Relaxed structures: Fm-3m Pt(111) on Fd-3m Si(111)

13 cells of Pt(111) on 7 of Si(111), with [4-3-1] along [2-31]; the film is strained by +1.3% and +1.3% in the plane and −1.5% along its normal. The learned potential PET-MAD placed the film on the substrate, for up to three pairs of terminations. DFT then relaxed up to 6 Å on each side of the interface, with the rest of the substrate held and the rest of the film rigid, and the same atoms of each slab alone.

The interface (H7Pt78Si112), relaxed in r2SCAN+rVV10:
197
Lattice="-1.9202 9.9774 0 -7.6806 -6.6516 0 0 0 50.4" pbc="T T F"
H -5.749 -3.32 6.518
H -7.669 0.006 6.518
H -3.829 0.006 6.518
H -9.589 3.332 6.518
H -5.749 3.332 6.518
H -1.909 3.332 6.518
H -3.829 6.657 6.518
Si -5.752 -3.322 8.012
Si -7.672 0.004 8.012
Si -3.832 0.004 8.012
Si -9.592 3.33 8.012
Si -5.752 3.33 8.012
Si -1.911 3.33 8.012
Si -3.832 6.655 8.012
Si -7.673 -2.215 8.768
Si -3.833 -2.215 8.768
Si -5.753 1.111 8.768
Si -1.913 1.111 8.768
Si -7.673 4.437 8.768
Si -3.833 4.437 8.768
Si -1.912 7.763 8.768
Si -7.671 -2.214 11.117
Si -3.831 -2.214 11.117
Si -5.751 1.112 11.117
Si -1.911 1.112 11.117
Si -7.671 4.438 11.117
Si -3.831 4.438 11.117
Si -1.911 7.764 11.117
Si -7.671 -4.431 11.896
Si -5.751 -1.106 11.896
Si -1.911 -1.106 11.896
Si -7.671 2.22 11.896
Si -3.831 2.22 11.896
Si -5.751 5.546 11.896
Si -1.91 5.546 11.896
Si -7.681 -4.434 14.243
Si -5.76 -1.109 14.243
Si -1.92 -1.109 14.243
Si -7.681 2.217 14.243
Si -3.84 2.217 14.243
Si -5.76 5.543 14.243
Si -1.92 5.543 14.243
Si -5.76 -3.326 15.027
Si -7.681 0 15.027
Si -3.84 0 15.027
Si 0 0 15.027
Si -5.76 3.326 15.027
Si -1.92 3.326 15.027
Si -3.84 6.652 15.027
Si -5.76 -3.326 17.379
Si -7.681 0 17.379
Si -3.84 0 17.379
Si 0 0 17.379
Si -5.76 3.326 17.379
Si -1.92 3.326 17.379
Si -3.84 6.652 17.379
Si -7.681 -2.217 18.163
Si -3.84 -2.217 18.163
Si -5.76 1.109 18.163
Si -1.92 1.109 18.163
Si -7.681 4.434 18.163
Si -3.84 4.434 18.163
Si -1.92 7.76 18.163
Si -7.681 -2.217 20.514
Si -3.84 -2.217 20.514
Si -5.76 1.109 20.514
Si -1.92 1.109 20.514
Si -7.681 4.434 20.514
Si -3.84 4.434 20.514
Si -1.92 7.76 20.514
Si -7.681 -4.434 21.298
Si -5.76 -1.109 21.298
Si -1.92 -1.109 21.298
Si -7.681 2.217 21.298
Si -3.84 2.217 21.298
Si -5.76 5.543 21.298
Si -1.92 5.543 21.298
Si -7.681 -4.434 23.65
Si -5.76 -1.109 23.65
Si -1.92 -1.109 23.65
Si -7.681 2.217 23.65
Si -3.84 2.217 23.65
Si -5.76 5.543 23.65
Si -1.92 5.543 23.65
Si -5.76 -3.326 24.434
Si -7.681 0 24.434
Si -3.84 0 24.434
Si 0 0 24.434
Si -5.76 3.326 24.434
Si -1.92 3.326 24.434
Si -3.84 6.652 24.434
Si -7.635 -6.61 26.79
Si -5.745 -3.348 26.797
Si -7.682 0.008 26.752
Si -3.844 0.023 26.773
Si -1.91 3.333 26.813
Si -5.795 3.373 26.846
Si -3.83 6.674 26.766
Si -7.638 -2.198 27.529
Si -3.833 -2.197 27.51
Si -5.784 1.12 27.524
Si -1.901 1.089 27.545
Si -1.905 7.795 27.493
Si -3.833 4.471 27.568
Si -7.706 4.475 27.783
Si -3.745 -2.214 29.844
Si -1.861 7.821 29.819
Si -7.527 -2.11 29.883
Si -1.928 1.046 29.916
Si -5.761 1.054 29.874
Si -3.696 4.444 29.947
Si -7.562 4.417 30.334
Si -3.853 2.194 30.529
Si -1.782 5.628 30.618
Si -1.846 -1.193 30.772
Si -5.561 -1.081 30.825
Si -7.625 2.127 30.832
Si -5.586 5.597 30.789
Si -8.098 -4.126 30.866
Pt -6.706 -4.947 32.511
Pt -1.647 0.513 32.578
Pt -6.49 0.779 32.611
Pt -3.875 4.882 32.562
Pt -6.729 -2.056 32.679
Pt -6.314 3.579 32.656
Pt -4.181 -0.755 32.779
Pt -3.978 2.065 32.812
Pt -8.899 2.252 32.822
Pt -1.508 3.318 32.79
Pt -1.382 6.116 32.839
Pt -4.319 -3.534 32.858
Pt -3.727 7.689 32.859
Pt -5.991 -3.499 35.003
Pt -5.825 -0.662 35.007
Pt -3.267 0.607 35.033
Pt -0.77 1.846 34.974
Pt -5.669 2.145 35.015
Pt -3.143 3.449 35.034
Pt -8.002 3.703 34.994
Pt -5.493 4.94 35.016
Pt -2.843 9.068 35.047
Pt -3.456 -2.183 35.102
Pt -8.306 -1.969 35.065
Pt -8.146 0.861 35.05
Pt -3.021 6.221 35.058
Pt -7.735 -6.213 37.242
Pt -4.934 0.692 37.236
Pt -7.155 5.043 37.24
Pt -7.598 -3.422 37.259
Pt -5.104 -2.129 37.261
Pt -2.571 -0.837 37.285
Pt -7.441 -0.587 37.259
Pt -2.414 1.975 37.252
Pt -7.294 2.24 37.27
Pt -4.795 3.504 37.255
Pt -2.277 4.777 37.278
Pt -4.647 6.308 37.272
Pt -2.127 7.597 37.261
Pt -6.869 -4.867 39.462
Pt -4.358 -3.587 39.462
Pt -6.721 -2.052 39.462
Pt -4.21 -0.773 39.462
Pt -1.699 0.506 39.462
Pt -6.573 0.762 39.462
Pt -4.062 2.041 39.462
Pt -8.936 2.297 39.462
Pt -1.551 3.32 39.462
Pt -6.425 3.576 39.462
Pt -3.914 4.855 39.462
Pt -1.403 6.134 39.462
Pt -3.767 7.669 39.462
Pt -5.983 -3.501 41.674
Pt -3.472 -2.222 41.674
Pt -8.346 -1.966 41.674
Pt -5.835 -0.687 41.674
Pt -3.324 0.592 41.674
Pt -8.198 0.848 41.674
Pt -0.813 1.872 41.674
Pt -5.687 2.127 41.674
Pt -3.176 3.407 41.674
Pt -8.051 3.662 41.674
Pt -5.54 4.942 41.674
Pt -3.029 6.221 41.674
Pt -2.881 9.035 41.674
Pt -7.758 -6.229 43.926
Pt -7.611 -3.415 43.926
Pt -5.1 -2.135 43.926
Pt -2.589 -0.856 43.926
Pt -7.463 -0.601 43.926
Pt -4.952 0.679 43.926
Pt -2.441 1.958 43.926
Pt -7.315 2.214 43.926
Pt -4.804 3.493 43.926
Pt -2.293 4.772 43.926
Pt -7.168 5.028 43.926
Pt -4.657 6.307 43.926
Pt -2.146 7.586 43.926

The strained slab of Fm-3m Pt(111) alone (Pt78), relaxed in r2SCAN+rVV10:
78
Lattice="-1.9202 9.9774 0 -7.6806 -6.6516 0 0 0 25.6" pbc="T T F"
Pt -6.815 -4.814 7.256
Pt -4.304 -3.535 7.256
Pt -6.668 -1.999 7.256
Pt -4.156 -0.72 7.256
Pt -1.645 0.56 7.256
Pt -6.519 0.816 7.255
Pt -4.009 2.094 7.256
Pt -8.882 2.351 7.256
Pt -1.498 3.374 7.256
Pt -6.372 3.629 7.255
Pt -3.861 4.908 7.256
Pt -1.35 6.189 7.256
Pt -3.713 7.723 7.257
Pt -5.929 -3.445 9.507
Pt -3.418 -2.167 9.506
Pt -8.293 -1.91 9.506
Pt -5.782 -0.631 9.506
Pt -3.269 0.647 9.507
Pt -8.145 0.904 9.507
Pt -0.758 1.927 9.506
Pt -5.633 2.182 9.507
Pt -3.122 3.461 9.507
Pt -7.996 3.719 9.507
Pt -5.485 4.996 9.506
Pt -2.975 6.276 9.507
Pt -2.826 9.091 9.507
Pt -7.691 -6.173 11.708
Pt -7.544 -3.359 11.708
Pt -5.033 -2.079 11.708
Pt -2.522 -0.801 11.708
Pt -7.396 -0.545 11.708
Pt -4.885 0.734 11.708
Pt -2.374 2.013 11.708
Pt -7.249 2.269 11.708
Pt -4.738 3.548 11.708
Pt -2.227 4.827 11.708
Pt -7.101 5.084 11.708
Pt -4.59 6.362 11.708
Pt -2.079 7.641 11.708
Pt -6.801 -4.811 13.906
Pt -4.29 -3.531 13.906
Pt -6.653 -1.996 13.906
Pt -4.142 -0.717 13.906
Pt -1.631 0.562 13.906
Pt -6.505 0.818 13.906
Pt -3.994 2.097 13.906
Pt -8.868 2.353 13.906
Pt -1.483 3.376 13.906
Pt -6.357 3.632 13.906
Pt -3.846 4.911 13.906
Pt -1.335 6.19 13.906
Pt -3.699 7.725 13.906
Pt -5.915 -3.445 16.118
Pt -3.404 -2.166 16.118
Pt -8.278 -1.91 16.118
Pt -5.767 -0.631 16.118
Pt -3.256 0.648 16.118
Pt -8.13 0.904 16.118
Pt -0.745 1.928 16.118
Pt -5.619 2.183 16.118
Pt -3.108 3.463 16.118
Pt -7.983 3.718 16.118
Pt -5.472 4.998 16.118
Pt -2.961 6.277 16.118
Pt -2.813 9.091 16.118
Pt -7.69 -6.173 18.37
Pt -7.543 -3.358 18.37
Pt -5.032 -2.079 18.37
Pt -2.521 -0.8 18.37
Pt -7.395 -0.544 18.37
Pt -4.884 0.735 18.37
Pt -2.373 2.014 18.37
Pt -7.247 2.27 18.37
Pt -4.736 3.549 18.37
Pt -2.225 4.828 18.37
Pt -7.1 5.084 18.37
Pt -4.589 6.363 18.37
Pt -2.078 7.642 18.37
